Relaxed crystal structures

MgNb2Si (P42/mmc), relaxed in r2SCAN:
{"group": "P4_2/mmc", "cell": {"a": 4.026, "c": 8.231}, "sites": [["Mg", "2c", 0, 0.5, 0], ["Nb", "2d", 0, 0.5, 0.5], ["Nb", "2e", 0, 0, 0.25], ["Si", "2f", 0.5, 0.5, 0.25]]}

MgNb2Si (I4/mcm), relaxed in r2SCAN:
{"group": "I4/mcm", "cell": {"a": 6.771, "c": 11.801}, "sites": [["Mg", "4a", 0, 0, 0.25], ["Mg", "4c", 0, 0, 0], ["Nb", "16l", 0.1628, 0.6628, 0.1511], ["Si", "8h", 0.3709, 0.8709, 0]]}

MgNb2Si (Cmcm), relaxed in r2SCAN:
{"group": "Cmcm", "cell": {"a": 3.692, "b": 9.882, "c": 7.917}, "sites": [["Nb", "8f", 0, 0.1463, 0.0498], ["Mg", "4c", 0, 0.4442, 0.25], ["Si", "4c", 0, 0.7324, 0.25]]}

MgNb2Si (P4bm), relaxed in r2SCAN:
{"group": "P4bm", "cell": {"a": 6.571, "c": 20.119}, "sites": [["Nb", "4c", 0.179, 0.679, 0], ["Nb", "2a", 0, 0, 0.0803], ["Si", "4c", 0.3753, 0.8753, 0.0829], ["Nb", "4c", 0.1685, 0.6685, 0.1708], ["Si", "2a", 0, 0, 0.2304], ["Nb", "4c", 0.3339, 0.8339, 0.2909], ["Nb", "2a", 0, 0, 0.3772], ["Si", "4c", 0.1286, 0.6286, 0.3791], ["Nb", "4c", 0.3328, 0.8328, 0.4687], ["Si", "2a", 0, 0, 0.5261], ["Nb", "4c", 0.1687, 0.6687, 0.5808], ["Mg", "2a", 0, 0, 0.6791], ["Mg", "2b", 0.5, 0, 0.6985], ["Mg", "4c", 0.2472, 0.7472, 0.7929], ["Mg", "2b", 0.5, 0, 0.8859], ["Mg", "2a", 0, 0, 0.9068]]}

MgNb2Si (C2/m), relaxed in r2SCAN:
{"group": "C2/m", "cell": {"a": 8.75, "b": 5.075, "c": 64.68, "beta": 92.27}, "sites": [["Nb", "4i", 0.3363, 0, 0], ["Nb", "4i", 0.0066, 0, 0.0222], ["Nb", "4i", 0.5135, 0, 0.0457], ["Nb", "4i", 0.856, 0, 0.0679], ["Nb", "4i", 0.1835, 0, 0.0679], ["Nb", "4i", 0.5261, 0, 0.0901], ["Nb", "4i", 0.0329, 0, 0.1136], ["Nb", "4i", 0.376, 0, 0.1358], ["Nb", "4i", 0.7034, 0, 0.1358], ["Nb", "4i", 0.0462, 0, 0.158], ["Nb", "4i", 0.5531, 0, 0.1814], ["Nb", "4i", 0.8957, 0, 0.2036], ["Nb", "4i", 0.2234, 0, 0.2037], ["Nb", "4i", 0.5679, 0, 0.2258], ["Nb", "4i", 0.0739, 0, 0.2495], ["Nb", "4i", 0.4165, 0, 0.272], ["Nb", "4i", 0.7424, 0, 0.2712], ["Nb", "4i", 0.076, 0, 0.2926], ["Nb", "4i", 0.5889, 0, 0.3183], ["Nb", "4i", 0.9545, 0, 0.3362], ["Si", "8j", 0.2601, 0.25, 0.0339], ["Si", "8j", 0.2795, 0.25, 0.1018], ["Si", "8j", 0.2996, 0.2499, 0.1697], ["Si", "8j", 0.3213, 0.2491, 0.2376], ["Si", "8j", 0.3316, 0.2478, 0.3056], ["Mg", "4i", 0.2857, 0, 0.344], ["Mg", "4i", 0.6291, 0, 0.3633], ["Mg", "4i", 0.9663, 0, 0.3822], ["Mg", "4i", 0.3032, 0, 0.395], ["Mg", "4i", 0.6407, 0, 0.412], ["Mg", "4i", 0.9789, 0, 0.4291], ["Mg", "4i", 0.3168, 0, 0.4439], ["Mg", "4i", 0.6545, 0, 0.4598], ["Mg", "4i", 0.9929, 0, 0.4764], ["Mg", "4i", 0.3311, 0, 0.4922]]}

MgNb2Si (Cm), relaxed in r2SCAN:
{"group": "Cm", "cell": {"a": 8.739, "b": 5.087, "c": 64.554, "beta": 92.31}, "sites": [["Nb", "2a", 0.3363, 0, 0], ["Nb", "2a", 0.0067, 0, 0.0222], ["Nb", "2a", 0.5137, 0, 0.0457], ["Nb", "2a", 0.8566, 0, 0.068], ["Nb", "2a", 0.184, 0, 0.068], ["Nb", "2a", 0.5268, 0, 0.0902], ["Nb", "2a", 0.0338, 0, 0.1137], ["Nb", "2a", 0.3769, 0, 0.1359], ["Nb", "2a", 0.7044, 0, 0.136], ["Nb", "2a", 0.0472, 0, 0.1582], ["Nb", "2a", 0.5544, 0, 0.1817], ["Nb", "2a", 0.8976, 0, 0.2038], ["Nb", "2a", 0.2247, 0, 0.204], ["Nb", "2a", 0.5683, 0, 0.2262], ["Nb", "2a", 0.0759, 0, 0.2497], ["Nb", "2a", 0.417, 0, 0.2719], ["Nb", "2a", 0.7434, 0, 0.2718], ["Nb", "2a", 0.0815, 0, 0.2939], ["Nb", "2a", 0.5931, 0, 0.3185], ["Nb", "2a", 0.9533, 0, 0.337], ["Nb", "2a", 0.2796, 0, 0.3407], ["Nb", "2a", 0.6638, 0, 0], ["Nb", "2a", 0.9933, 0, 0.9778], ["Nb", "2a", 0.4863, 0, 0.9543], ["Nb", "2a", 0.1435, 0, 0.932], ["Nb", "2a", 0.8159, 0, 0.932], ["Nb", "2a", 0.4731, 0, 0.9098], ["Nb", "2a", 0.9661, 0, 0.8863], ["Nb", "2a", 0.6231, 0, 0.8641], ["Nb", "2a", 0.2957, 0, 0.864], ["Nb", "2a", 0.9529, 0, 0.8418], ["Nb", "2a", 0.4457, 0, 0.8183], ["Nb", "2a", 0.103, 0, 0.7961], ["Nb", "2a", 0.7755, 0, 0.7961], ["Nb", "2a", 0.4324, 0, 0.7738], ["Nb", "2a", 0.9252, 0, 0.7501], ["Nb", "2a", 0.5832, 0, 0.7281], ["Nb", "2a", 0.254, 0, 0.728], ["Nb", "2a", 0.9137, 0, 0.7064], ["Nb", "2a", 0.4047, 0, 0.6828], ["Si", "4b", 0.2602, 0.25, 0.034], ["Si", "4b", 0.2803, 0.25, 0.102], ["Si", "4b", 0.3008, 0.2497, 0.1699], ["Si", "4b", 0.322, 0.2507, 0.2379], ["Si", "4b", 0.3363, 0.2445, 0.3057], ["Si", "4b", 0.7398, 0.25, 0.966], ["Si", "4b", 0.7196, 0.25, 0.898], ["Si", "4b", 0.6993, 0.2499, 0.8301], ["Si", "4b", 0.6789, 0.2501, 0.7621], ["Si", "4b", 0.6599, 0.2468, 0.6937], ["Mg", "2a", 0.6216, 0, 0.3628], ["Mg", "2a", 0.9586, 0, 0.3812], ["Mg", "2a", 0.2968, 0, 0.3912], ["Mg", "2a", 0.6395, 0, 0.4113], ["Mg", "2a", 0.9793, 0, 0.4276], ["Mg", "2a", 0.3177, 0, 0.4415], ["Mg", "2a", 0.6573, 0, 0.4585], ["Mg", "2a", 0.9963, 0, 0.4747], ["Mg", "2a", 0.3352, 0, 0.4902], ["Mg", "2a", 0.6745, 0, 0.5065], ["Mg", "2a", 0.0129, 0, 0.5219], ["Mg", "2a", 0.3517, 0, 0.5383], ["Mg", "2a", 0.6909, 0, 0.5548], ["Mg", "2a", 0.0291, 0, 0.5687], ["Mg", "2a", 0.3675, 0, 0.5868], ["Mg", "2a", 0.7058, 0, 0.604], ["Mg", "2a", 0.043, 0, 0.6147], ["Mg", "2a", 0.3809, 0, 0.6354], ["Mg", "2a", 0.7196, 0, 0.6564], ["Mg", "2a", 0.0465, 0, 0.6604]]}

MgNb2Si (P-1), relaxed in r2SCAN:
{"group": "P-1", "cell": {"a": 5.11, "b": 5.065, "c": 56.968, "alpha": 89.73, "beta": 92.17, "gamma": 75.08}, "sites": [["Nb", "2i", 0.4389, 0.7598, 0.0113], ["Nb", "2i", 0.0471, 0.3588, 0.0233], ["Nb", "2i", 0.5801, 0.2238, 0.0457], ["Nb", "2i", 0.1883, 0.8229, 0.0577], ["Nb", "2i", 0.0662, 0.3424, 0.0803], ["Nb", "2i", 0.6745, 0.9413, 0.0924], ["Nb", "2i", 0.2075, 0.8067, 0.1147], ["Nb", "2i", 0.8156, 0.4058, 0.1268], ["Nb", "2i", 0.6936, 0.9252, 0.1493], ["Nb", "2i", 0.3021, 0.5241, 0.1614], ["Nb", "2i", 0.8346, 0.3897, 0.1837], ["Nb", "2i", 0.4435, -0.0111, 0.1958], ["Nb", "2i", 0.3204, 0.5077, 0.2183], ["Nb", "2i", 0.9288, 0.1071, 0.2304], ["Nb", "2i", 0.461, 0.9735, 0.2527], ["Nb", "2i", 0.0704, 0.5728, 0.265], ["Nb", "2i", 0.9436, 0.0888, 0.287], ["Nb", "2i", 0.5621, 0.6854, 0.2997], ["Nb", "2i", 0.0835, 0.5633, 0.3211], ["Nb", "2i", 0.7185, 0.1329, 0.3319], ["Si", "2i", 0.9073, 0.8946, 0.0172], ["Si", "2i", 0.72, 0.688, 0.0518], ["Si", "2i", 0.5346, 0.4772, 0.0863], ["Si", "2i", 0.3473, 0.2709, 0.1208], ["Si", "2i", 0.1619, 0.0599, 0.1553], ["Si", "2i", 0.9748, 0.8538, 0.1898], ["Si", "2i", 0.7889, 0.6424, 0.2244], ["Si", "2i", 0.6, 0.4381, 0.2589], ["Si", "2i", 0.4108, 0.2242, 0.2936], ["Si", "2i", 0.2353, 0.0206, 0.3279], ["Mg", "2i", 0.6022, 0.6463, 0.355], ["Mg", "2i", 0.2055, 0.3, 0.3688], ["Mg", "2i", 0.7751, 0.0469, 0.3865], ["Mg", "2i", 0.3423, 0.7628, 0.4033], ["Mg", "2i", 0.9086, 0.4922, 0.417], ["Mg", "2i", 0.4696, 0.2224, 0.4328], ["Mg", "2i", 1.0294, 0.9497, 0.4475], ["Mg", "2i", 0.5923, 0.6801, 0.4624], ["Mg", "2i", 0.1543, 0.4083, 0.4775], ["Mg", "2i", 0.7175, 0.1366, 0.4925]]}

MgNb2Si (P42/n), relaxed in r2SCAN:
{"group": "P4_2/n", "origin": 2, "cell": {"a": 10.377, "c": 5.2}, "sites": [["Mg", "8g", 0.1633, 0.6443, 0.7243], ["Nb", "8g", 0.1021, 0.2712, 0.5244], ["Nb", "8g", 0.06, 0.5295, 0.2334], ["Si", "8g", 0.0496, 0.2846, 0.0284]]}

MgNb2Si (Fmm2), relaxed in r2SCAN:
{"group": "Fmm2", "cell": {"a": 5.062, "b": 8.722, "c": 38.875}, "sites": [["Mg", "4a", 0, 0, 0], ["Mg", "4a", 0, 0, 0.0814], ["Mg", "8c", 0, 0.163, 0.4627], ["Mg", "8c", 0, 0.167, 0.5447], ["Nb", "4a", 0, 0, 0.1555], ["Nb", "4a", 0, 0, 0.3099], ["Nb", "4a", 0, 0, 0.3829], ["Nb", "4a", 0, 0, 0.6969], ["Nb", "4a", 0, 0, 0.7707], ["Nb", "4a", 0, 0, 0.9214], ["Nb", "8c", 0, 0.1616, 0.6223], ["Nb", "8c", 0, 0.1636, 0.2336], ["Nb", "8c", 0, 0.1645, 0.8467], ["Si", "8b", 0.25, 0.25, 0.1774], ["Si", "8b", 0.25, 0.25, 0.2901], ["Si", "8b", 0.25, 0.25, 0.4038]]}

MgNb2Si (Fmm2), relaxed in r2SCAN:
{"group": "Fmm2", "cell": {"a": 5.088, "b": 8.749, "c": 115.769}, "sites": [["Nb", "8c", 0, 0.1644, 0.0388], ["Nb", "8c", 0, 0.3363, 0.0767], ["Nb", "8c", 0, 0.1637, 0.1145], ["Nb", "8c", 0, 0.3363, 0.1524], ["Nb", "8c", 0, 0.1637, 0.1902], ["Nb", "8c", 0, 0.3363, 0.2281], ["Nb", "8c", 0, 0.1636, 0.2659], ["Nb", "8c", 0, 0.3366, 0.3038], ["Nb", "8c", 0, 0.1619, 0.3411], ["Nb", "4a", 0, 0, 0.0135], ["Nb", "4a", 0, 0, 0.5267], ["Nb", "4a", 0, 0, 0.5511], ["Nb", "4a", 0, 0, 0.0642], ["Nb", "4a", 0, 0, 0.0891], ["Nb", "4a", 0, 0, 0.6021], ["Nb", "4a", 0, 0, 0.6269], ["Nb", "4a", 0, 0, 0.14], ["Nb", "4a", 0, 0, 0.1648], ["Nb", "4a", 0, 0, 0.6778], ["Nb", "4a", 0, 0, 0.7026], ["Nb", "4a", 0, 0, 0.2157], ["Nb", "4a", 0, 0, 0.2405], ["Nb", "4a", 0, 0, 0.7536], ["Nb", "4a", 0, 0, 0.7784], ["Nb", "4a", 0, 0, 0.2914], ["Nb", "4a", 0, 0, 0.3161], ["Nb", "4a", 0, 0, 0.8298], ["Si", "8b", 0.25, 0.25, 0.0197], ["Si", "8b", 0.25, 0.25, 0.0577], ["Si", "8b", 0.25, 0.25, 0.0956], ["Si", "8b", 0.25, 0.25, 0.1334], ["Si", "8b", 0.25, 0.25, 0.1713], ["Si", "8b", 0.25, 0.25, 0.2092], ["Si", "8b", 0.25, 0.25, 0.247], ["Si", "8b", 0.25, 0.25, 0.2849], ["Si", "8b", 0.25, 0.25, 0.3226], ["Mg", "4a", 0, 0, 0.8545], ["Mg", "4a", 0, 0, 0.8812], ["Mg", "4a", 0, 0, 0.9073], ["Mg", "4a", 0, 0, 0.9337], ["Mg", "4a", 0, 0, 0.9603], ["Mg", "4a", 0, 0, 0.9871], ["Mg", "8c", 0, 0.1671, 0.367], ["Mg", "8c", 0, 0.167, 0.3938], ["Mg", "8c", 0, 0.1672, 0.4205], ["Mg", "8c", 0, 0.1671, 0.4468], ["Mg", "8c", 0, 0.1671, 0.4732], ["Mg", "8c", 0, 0.1627, 0.5001]]}

MgNb2Si (Pbcm), relaxed in r2SCAN:
{"group": "Pbcm", "cell": {"a": 46.674, "b": 6.101, "c": 5.117}, "sites": [["Nb", "4d", 0.0114, 0.9124, 0.25], ["Nb", "4d", 0.0552, 0.5878, 0.25], ["Nb", "4d", 0.078, 0.0877, 0.25], ["Nb", "4d", 0.1218, 0.4125, 0.25], ["Nb", "4d", 0.1447, 0.9123, 0.25], ["Nb", "4d", 0.1884, 0.5868, 0.25], ["Nb", "4d", 0.2111, 0.0897, 0.25], ["Nb", "4d", 0.2554, 0.4041, 0.25], ["Nb", "4d", 0.278, 0.9138, 0.25], ["Nb", "4d", 0.3178, 0.607, 0.25], ["Si", "4c", 0.0333, 0.25, 0], ["Si", "4c", 0.0999, 0.75, 0], ["Si", "4c", 0.1664, 0.25, 0], ["Si", "4c", 0.2333, 0.75, 0], ["Si", "4c", 0.3012, 0.25, 0], ["Mg", "4d", 0.3483, 0.0755, 0.25], ["Mg", "4d", 0.3826, 0.5935, 0.25], ["Mg", "4d", 0.4169, 0.0983, 0.25], ["Mg", "4d", 0.4494, 0.5941, 0.25], ["Mg", "4d", 0.4834, 0.0941, 0.25]]}

MgNb2Si (Pmc21), relaxed in r2SCAN:
{"group": "Pmc2_1", "cell": {"a": 3.516, "b": 35.977, "c": 6.783}, "sites": [["Mg", "2a", 0, 0.0027, 0], ["Mg", "2a", 0, 0.1033, 0.0291], ["Mg", "2a", 0, 0.1092, 0.4544], ["Mg", "2b", 0.5, 0.0499, 0.2615], ["Mg", "2b", 0.5, 0.0538, 0.738], ["Mg", "2b", 0.5, 0.1417, 0.7469], ["Nb", "2a", 0, 0.194, 0.5426], ["Nb", "2a", 0, 0.2505, 0.1477], ["Nb", "2a", 0, 0.2859, 0.646], ["Nb", "2a", 0, 0.3405, 0.052], ["Nb", "2a", 0, 0.4275, 0.5518], ["Nb", "2a", 0, 0.4816, 0.147], ["Nb", "2b", 0.5, 0.1741, 0.2317], ["Nb", "2b", 0.5, 0.2249, 0.8236], ["Nb", "2b", 0.5, 0.3114, 0.3283], ["Nb", "2b", 0.5, 0.3656, 0.7327], ["Nb", "2b", 0.5, 0.4025, 0.2328], ["Nb", "2b", 0.5, 0.4565, 0.8278], ["Si", "2a", 0, 0.1812, 0.9628], ["Si", "2a", 0, 0.3585, 0.441], ["Si", "2a", 0, 0.4095, 0.9411], ["Si", "2b", 0.5, 0.2419, 0.4372], ["Si", "2b", 0.5, 0.2936, 0.9379], ["Si", "2b", 0.5, 0.4745, 0.4385]]}

MgNb2Si (Pmc21), relaxed in r2SCAN:
{"group": "Pmc2_1", "cell": {"a": 3.506, "b": 60.546, "c": 6.773}, "sites": [["Mg", "2a", 0, -0.0011, 0], ["Mg", "2b", 0.5, 0.0322, 0.2406], ["Mg", "2b", 0.5, 0.031, 0.7594], ["Mg", "2a", 0, 0.0645, -0.0099], ["Mg", "2a", 0, 0.0618, 0.5076], ["Mg", "2b", 0.5, 0.0928, 0.259], ["Mg", "2b", 0.5, 0.0963, 0.735], ["Mg", "2a", 0, 0.1255, 0.027], ["Mg", "2a", 0, 0.1292, 0.4503], ["Mg", "2b", 0.5, 0.1486, 0.7437], ["Nb", "2a", 0, 0.18, 0.5414], ["Nb", "2a", 0, 0.2134, 0.1456], ["Nb", "2a", 0, 0.2347, 0.6443], ["Nb", "2a", 0, 0.2671, 0.05], ["Nb", "2a", 0, 0.3188, 0.5499], ["Nb", "2a", 0, 0.351, 0.1453], ["Nb", "2a", 0, 0.373, 0.6454], ["Nb", "2a", 0, 0.4051, 0.0499], ["Nb", "2a", 0, 0.4568, 0.5499], ["Nb", "2a", 0, 0.489, 0.1455], ["Nb", "2b", 0.5, 0.1681, 0.2312], ["Nb", "2b", 0.5, 0.1983, 0.8224], ["Nb", "2b", 0.5, 0.2497, 0.3263], ["Nb", "2b", 0.5, 0.282, 0.7308], ["Nb", "2b", 0.5, 0.304, 0.2305], ["Nb", "2b", 0.5, 0.3361, 0.826], ["Nb", "2b", 0.5, 0.3878, 0.3261], ["Nb", "2b", 0.5, 0.42, 0.7306], ["Nb", "2b", 0.5, 0.442, 0.2307], ["Nb", "2b", 0.5, 0.4741, 0.8262], ["Si", "2a", 0, 0.1721, 0.9607], ["Si", "2a", 0, 0.2778, 0.4391], ["Si", "2a", 0, 0.3081, 0.9392], ["Si", "2a", 0, 0.4158, 0.4391], ["Si", "2a", 0, 0.4461, 0.9391], ["Si", "2b", 0.5, 0.2084, 0.4356], ["Si", "2b", 0.5, 0.2391, 0.9362], ["Si", "2b", 0.5, 0.3468, 0.4369], ["Si", "2b", 0.5, 0.3771, 0.9368], ["Si", "2b", 0.5, 0.4849, 0.437]]}
